Relaxed structures: Fm-3m Pd(100) on Pm-3m Cu3Au(100)

9 cells of Pd(100) on 5 of Cu3Au(100), with [01-1] along [012]; the film is strained by +0.8% and +0.8% in the plane and −1.2% along its normal. The learned potential PET-MAD placed the film on the substrate, for up to three pairs of terminations. DFT then relaxed up to 6 Å on each side of the interface, with the rest of the substrate held and the rest of the film rigid, and the same atoms of each slab alone.

The interface (Au20Cu60Pd54), relaxed in r2SCAN+rVV10:
134
Lattice="3.726 7.4519 0 -7.4519 3.726 0 0 0 38.4" pbc="T T F"
Au -3.728 3.723 6.926
Au -0.002 3.723 6.926
Au -3.728 7.449 6.926
Au -0.002 7.449 6.926
Au 3.724 7.449 6.926
Cu -1.863 1.86 7.064
Cu -5.588 5.586 7.064
Cu -1.863 5.586 7.064
Cu 1.864 5.586 7.064
Cu -1.863 9.312 7.064
Cu -3.723 1.861 8.785
Cu 0.003 1.861 8.785
Cu -5.589 3.723 8.785
Cu -1.863 3.723 8.785
Cu -3.723 5.587 8.785
Cu 0.003 5.587 8.785
Cu -5.589 7.449 8.785
Cu -1.863 7.449 8.785
Cu 1.863 7.449 8.785
Cu -3.723 9.313 8.785
Cu -1.864 1.862 10.635
Au -3.727 3.725 10.645
Au -0.001 3.726 10.645
Cu -5.59 5.588 10.635
Cu -1.864 5.588 10.635
Cu 1.862 5.588 10.635
Au -3.727 7.452 10.645
Au -0.001 7.452 10.645
Au 3.725 7.452 10.645
Cu -1.864 9.314 10.635
Cu -3.726 1.863 12.487
Cu 0 1.863 12.487
Cu -5.589 3.726 12.487
Cu -1.863 3.726 12.487
Cu 1.863 3.726 12.487
Cu -3.726 5.589 12.487
Cu 0 5.589 12.487
Cu -1.863 7.452 12.487
Cu 1.863 7.452 12.487
Cu -3.726 9.315 12.487
Au 0 0 14.35
Cu -1.863 1.863 14.35
Au -3.726 3.726 14.35
Au 0 3.726 14.35
Cu -5.589 5.589 14.35
Cu -1.863 5.589 14.35
Cu 1.863 5.589 14.35
Au -3.726 7.452 14.35
Au 0 7.452 14.35
Cu -1.863 9.315 14.35
Cu -3.715 1.901 16.241
Cu 0.001 1.864 16.241
Cu -5.549 3.717 16.241
Cu -1.9 3.736 16.242
Cu 1.842 3.717 16.224
Cu -3.734 5.55 16.242
Cu -0.009 5.609 16.226
Cu -1.862 7.451 16.24
Cu 1.883 7.46 16.225
Cu -3.718 9.295 16.224
Cu -1.84 1.888 18.104
Au -0.058 3.769 18.068
Cu -5.607 5.561 18.106
Cu -1.889 5.61 18.108
Cu 1.862 5.589 18.079
Au -3.769 7.393 18.064
Au 0.042 7.512 18.068
Cu -1.836 9.295 18.102
Au -3.664 11.135 18.064
Au -3.723 3.724 18.247
Cu 0.001 1.86 19.84
Cu -1.867 7.457 19.84
Cu 1.711 3.726 19.875
Cu 0.002 5.748 19.878
Cu 2.021 7.447 19.872
Cu -3.728 9.164 19.87
Cu -3.496 1.809 20.102
Cu -5.636 3.503 20.098
Cu -1.803 3.943 20.099
Cu -3.935 5.642 20.096
Pd -1.433 2.074 21.847
Pd -3.718 3.727 21.842
Pd -5.996 5.388 21.834
Pd -2.057 6.005 21.838
Pd -4.338 7.646 21.848
Pd -1.645 8.895 21.844
Pd 0.204 4.359 21.857
Pd 0.645 7.26 21.86
Pd -3.907 10.553 21.851
Pd -3.269 1.808 23.832
Pd -5.638 3.277 23.829
Pd -1.8 4.177 23.831
Pd -4.169 5.645 23.829
Pd 1.873 5.584 23.779
Pd -0.704 0.686 24.008
Pd 0.714 3.029 24.006
Pd -0.684 6.742 24.007
Pd -3.027 8.159 24.007
Pd -3.72 3.725 25.797
Pd 0.033 4.914 25.83
Pd 1.198 7.422 25.831
Pd -4.911 7.475 25.83
Pd -3.745 9.983 25.831
Pd -1.278 2.471 25.859
Pd -6.162 4.976 25.859
Pd -2.466 6.166 25.859
Pd -1.245 8.734 25.859
Pd -0.614 0.619 27.742
Pd -3.098 1.861 27.742
Pd -5.582 3.103 27.742
Pd 0.628 3.103 27.742
Pd -1.856 4.345 27.742
Pd -4.34 5.587 27.742
Pd 1.87 5.587 27.742
Pd -0.614 6.828 27.742
Pd -3.098 8.07 27.742
Pd -1.235 2.481 29.647
Pd -3.719 3.723 29.647
Pd -6.203 4.965 29.647
Pd 0.007 4.965 29.647
Pd -2.477 6.207 29.647
Pd -4.961 7.449 29.647
Pd 1.249 7.449 29.647
Pd -1.235 8.691 29.647
Pd -3.719 9.933 29.647
Pd -0.613 0.618 31.542
Pd -3.097 1.86 31.542
Pd -5.581 3.102 31.542
Pd 0.629 3.102 31.542
Pd -1.855 4.344 31.542
Pd -4.339 5.586 31.542
Pd 1.871 5.586 31.542
Pd -0.613 6.828 31.542
Pd -3.097 8.07 31.542

The strained slab of Fm-3m Pd(100) alone (Pd54), relaxed in r2SCAN+rVV10:
54
Lattice="3.726 7.4519 0 -7.4519 3.726 0 0 0 23.04" pbc="T T F"
Pd -1.235 2.482 6.756
Pd -3.719 3.724 6.755
Pd -6.202 4.965 6.756
Pd 0.007 4.964 6.755
Pd -2.477 6.207 6.756
Pd -4.96 7.449 6.755
Pd 1.25 7.449 6.756
Pd -1.234 8.692 6.756
Pd -3.717 9.933 6.756
Pd -0.614 0.618 8.663
Pd -3.098 1.86 8.662
Pd -5.582 3.102 8.663
Pd 0.628 3.102 8.662
Pd -1.856 4.344 8.662
Pd -4.34 5.586 8.663
Pd 1.87 5.585 8.662
Pd -0.614 6.827 8.662
Pd -3.098 8.07 8.663
Pd -1.236 2.481 10.566
Pd -3.72 3.723 10.567
Pd -6.204 4.964 10.567
Pd 0.006 4.964 10.567
Pd -2.477 6.207 10.567
Pd -4.962 7.448 10.567
Pd 1.248 7.448 10.566
Pd -1.236 8.69 10.567
Pd -3.72 9.932 10.567
Pd -0.615 0.617 12.474
Pd -3.099 1.859 12.474
Pd -5.583 3.101 12.474
Pd 0.627 3.101 12.474
Pd -1.857 4.343 12.474
Pd -4.341 5.585 12.474
Pd 1.869 5.585 12.474
Pd -0.615 6.827 12.474
Pd -3.099 8.069 12.474
Pd -1.236 2.48 14.379
Pd -3.72 3.722 14.379
Pd -6.204 4.964 14.379
Pd 0.006 4.964 14.379
Pd -2.478 6.206 14.379
Pd -4.962 7.448 14.379
Pd 1.248 7.448 14.379
Pd -1.236 8.69 14.379
Pd -3.72 9.932 14.379
Pd -0.614 0.616 16.274
Pd -3.098 1.858 16.274
Pd -5.582 3.1 16.274
Pd 0.628 3.1 16.274
Pd -1.856 4.342 16.274
Pd -4.34 5.584 16.274
Pd 1.87 5.584 16.274
Pd -0.614 6.826 16.274
Pd -3.098 8.068 16.274

The interface (Au20Cu60Pd54), relaxed in r2SCAN+rVV10:
134
Lattice="3.726 7.4519 0 -7.4519 3.726 0 0 0 38.4" pbc="T T F"
Cu -0.002 1.86 6.868
Cu -5.591 3.721 6.868
Cu -1.865 3.721 6.868
Cu 1.861 3.721 6.868
Cu -3.728 5.586 6.868
Cu -0.002 5.586 6.868
Cu -1.865 7.447 6.868
Cu 1.861 7.447 6.868
Cu -3.728 9.312 6.868
Cu -0.002 9.312 6.868
Au -0.001 0 8.674
Cu -1.865 1.862 8.666
Au -3.727 3.726 8.674
Au -0.001 3.726 8.674
Cu -5.591 5.588 8.666
Cu -1.865 5.588 8.666
Cu 1.861 5.588 8.666
Au -3.727 7.452 8.674
Au -0.001 7.452 8.674
Cu -1.865 9.314 8.666
Cu -0.009 1.862 10.533
Cu -5.59 3.724 10.534
Cu -1.865 3.724 10.534
Cu 1.861 3.724 10.534
Cu -3.735 5.588 10.533
Cu -0.009 5.588 10.533
Cu -1.865 7.45 10.534
Cu 1.861 7.45 10.534
Cu -3.735 9.314 10.533
Cu -0.009 9.314 10.533
Au 0 0 12.385
Cu -1.863 1.863 12.385
Au -3.726 3.726 12.385
Au 0 3.726 12.385
Cu -5.589 5.589 12.385
Cu -1.863 5.589 12.385
Cu 1.863 5.589 12.385
Au -3.726 7.452 12.385
Au 0 7.452 12.385
Cu -1.863 9.315 12.385
Cu -3.726 1.863 14.248
Cu 0 1.863 14.248
Cu -5.589 3.726 14.248
Cu -1.863 3.726 14.248
Cu 1.863 3.726 14.248
Cu -3.726 5.589 14.248
Cu 0 5.589 14.248
Cu -1.863 7.452 14.248
Cu 1.863 7.452 14.248
Cu -3.726 9.315 14.248
Cu -1.857 1.868 16.126
Au -7.437 3.743 16.131
Au -3.701 3.722 16.121
Au -0.025 3.733 16.12
Cu -1.869 5.587 16.127
Cu 1.861 5.601 16.131
Au -3.74 7.437 16.131
Au 0 7.453 16.137
Cu -1.86 9.304 16.128
Cu -5.589 5.59 16.158
Cu -3.682 1.867 17.988
Cu -0.026 1.936 18.029
Cu -5.52 3.692 17.961
Cu 1.794 3.761 17.961
Cu -3.701 5.522 18.028
Cu -0.047 5.588 17.986
Cu -1.9 7.384 17.993
Cu 1.903 7.528 17.988
Cu -3.72 9.315 17.956
Cu -1.864 3.728 18.105
Cu -5.592 5.591 19.717
Cu 1.899 5.727 19.737
Au -7.312 3.727 19.759
Au -3.869 7.455 19.763
Au 0.007 7.452 19.759
Cu -1.893 9.176 19.756
Au -3.766 3.576 19.939
Au 0.038 3.889 19.941
Cu -1.718 1.844 20.017
Cu -2.007 5.62 20.014
Pd 0.464 2.063 21.884
Pd -5.754 2.989 21.929
Pd -1.866 3.736 21.941
Pd 2.01 4.499 21.929
Pd -4.194 5.408 21.882
Pd 2.499 7.258 21.944
Pd -0.307 6.035 21.976
Pd -2.533 7.678 21.962
Pd 0.276 8.901 21.963
Pd -1.384 1.814 23.898
Pd -3.779 3.284 23.903
Pd 0.044 4.191 23.904
Pd -2.355 5.66 23.904
Pd -3.732 9.333 23.867
Pd -6.289 4.42 24.037
Pd -4.897 6.787 24.031
Pd 1.167 6.758 24.074
Pd -1.175 8.17 24.075
Pd 0.582 2.477 25.908
Pd -1.867 3.738 25.851
Pd 1.879 4.928 25.889
Pd -4.316 5.003 25.908
Pd -0.621 6.182 25.916
Pd 3.059 7.439 25.886
Pd -3.068 7.493 25.885
Pd 0.613 8.748 25.916
Pd -1.887 10.002 25.889
Pd -1.246 1.877 27.797
Pd -3.73 3.118 27.797
Pd -6.214 4.36 27.797
Pd -0.004 4.36 27.797
Pd -2.488 5.602 27.797
Pd -4.972 6.844 27.797
Pd 1.238 6.844 27.797
Pd -1.246 8.086 27.797
Pd -3.73 9.328 27.797
Pd 0.617 2.497 29.702
Pd -1.867 3.739 29.702
Pd -4.351 4.981 29.702
Pd 1.859 4.981 29.702
Pd -0.625 6.223 29.702
Pd -3.109 7.465 29.702
Pd 3.101 7.465 29.702
Pd 0.617 8.707 29.702
Pd -1.867 9.949 29.702
Pd -1.245 1.876 31.596
Pd -3.729 3.118 31.596
Pd -6.213 4.36 31.596
Pd -0.003 4.36 31.596
Pd -2.487 5.602 31.596
Pd -4.971 6.844 31.596
Pd 1.239 6.844 31.596
Pd -1.245 8.086 31.596
Pd -3.729 9.328 31.596
